Relaxed surfaces of Te3Li2Ag4 (P-3m1)

Miller indices refer to the conventional cell with roughly a = 4.6 Å, c = 11.6 Å. A slab's termination, or an adsorbate's site, needn't be the most stable one. Unless it was free, the lattice is the bulk crystal's, which may come from another functional.

A (0001) slab (4 Ag, 2 Li and 3 Te atoms), relaxed in r2SCAN+D4 with the first 3 atoms held:
9
Lattice="4.681 0 0 -2.3405 4.0538 0 0 0 23.8785" pbc="T T F"
Ag 2.34 1.351 11.053
Te 0 0 11.939
Ag 0 2.703 12.826
Te 2.34 1.351 8.12
Ag 0 2.703 8.39
Li 0 0 9.219
Li 0 0 14.66
Ag 2.34 1.351 15.488
Te 0 2.703 15.758

A (01-11) slab (12 Ag, 6 Li and 9 Te atoms), relaxed in r2SCAN+D4 with the first 9 atoms held:
27
Lattice="4.681 0 0 -2.3405 12.0749 0 0 0 23.9877" pbc="T T F"
Ag 0 0.072 11.019
Li 2.34 4.026 11.044
Ag 0 8.064 11.039
Te 2.34 1.361 11.994
Te 0 5.328 12.014
Te 2.34 9.468 11.973
Ag 2.34 6.732 12.948
Li 0 10.771 12.944
Ag 0 2.65 12.969
Li 0 2.724 7.571
Te 0 0.079 7.988
Te 2.34 4.022 8.042
Te 0 8.122 8.115
Ag 0 10.816 8.525
Ag 2.34 6.775 8.716
Ag 2.34 1.474 9.207
Ag 0 5.199 9.237
Li 2.34 9.507 9.156
Ag 2.34 1.248 14.781
Li 0 5.29 14.831
Ag 2.34 9.598 14.751
Ag 0 8.022 15.271
Ag 2.34 3.981 15.462
Te 2.34 6.674 15.872
Te 0 10.775 15.945
Te 0 2.643 16
Li 2.34 12.072 16.417

A (01-12) slab (16 Ag, 8 Li and 12 Te atoms), relaxed in r2SCAN+D4 with the first 14 atoms held:
36
Lattice="4.681 0 0 0 13.968 0 0 0 27.587" pbc="T T F"
Ag 0 0.847 11.557
Ag 2.34 7.781 11.593
Te 2.34 2.353 12.143
Ag 0 3.859 12.729
Ag 2.34 10.893 12.693
Te 0 12.499 13.208
Li 2.34 0.05 13.785
Li 0 7.01 13.802
Te 2.34 8.528 14.379
Ag 2.34 3.2 14.858
Ag 0 10.134 14.894
Te 0 4.706 15.444
Ag 2.34 6.212 16.03
Ag 0 13.246 15.994
Li 0 2.378 7.462
Te 2.34 3.961 7.567
Ag 0 4.909 8.669
Te 0 13.942 8.716
Ag 2.34 1.801 9.305
Te 2.34 10.236 9.807
Ag 2.34 13.053 9.962
Li 2.34 4.632 10.409
Ag 0 8.942 10.479
Li 0 11.715 10.506
Te 0 6.178 11.101
Te 2.34 0.881 16.486
Li 2.34 9.312 17.081
Ag 2.34 12.085 17.108
Li 0 2.427 17.178
Ag 0 7.974 17.625
Te 0 10.791 17.78
Ag 0 5.258 18.282
Ag 2.34 2.15 18.918
Te 2.34 7.085 18.871
Te 0 3.098 20.02
Li 2.34 4.681 20.125

A (01-13) slab (16 Ag, 8 Li and 12 Te atoms), relaxed in r2SCAN+D4 with the first 16 atoms held:
36
Lattice="4.681 0 0 -2.3405 16.6515 0 0 0 26.8392" pbc="T T F"
Te 0 13.117 11.067
Li 2.34 14.719 11.332
Ag 0 1.368 11.759
Te 2.34 2.961 12.035
Ag 0 4.553 12.311
Li 0 7.854 12.738
Te 2.34 9.456 13.003
Ag 0 11.133 13.189
Ag 0 14.401 13.65
Te 2.34 16.077 13.836
Li 2.34 1.028 14.101
Ag 2.34 4.329 14.528
Te 0 5.921 14.804
Ag 2.34 7.514 15.08
Li 2.34 10.814 15.507
Te 0 12.417 15.772
Te 2.34 3.525 7.242
Li 0 1.954 7.437
Ag 0 4.632 8.187
Te 2.34 16.522 9.176
Ag 2.34 1.8 9.407
Li 2.34 4.778 9.897
Te 0 6.505 10.177
Ag 0 15.899 10.554
Ag 2.34 7.625 10.964
Ag 2.34 12.067 11.993
Ag 2.34 13.466 14.847
Ag 0 1.257 15.876
Ag 0 9.634 16.286
Te 2.34 2.377 16.663
Li 0 4.104 16.942
Ag 0 7.083 17.432
Te 2.34 9.011 17.663
Ag 2.34 4.25 18.653
Li 2.34 6.929 19.403
Te 0 5.357 19.597
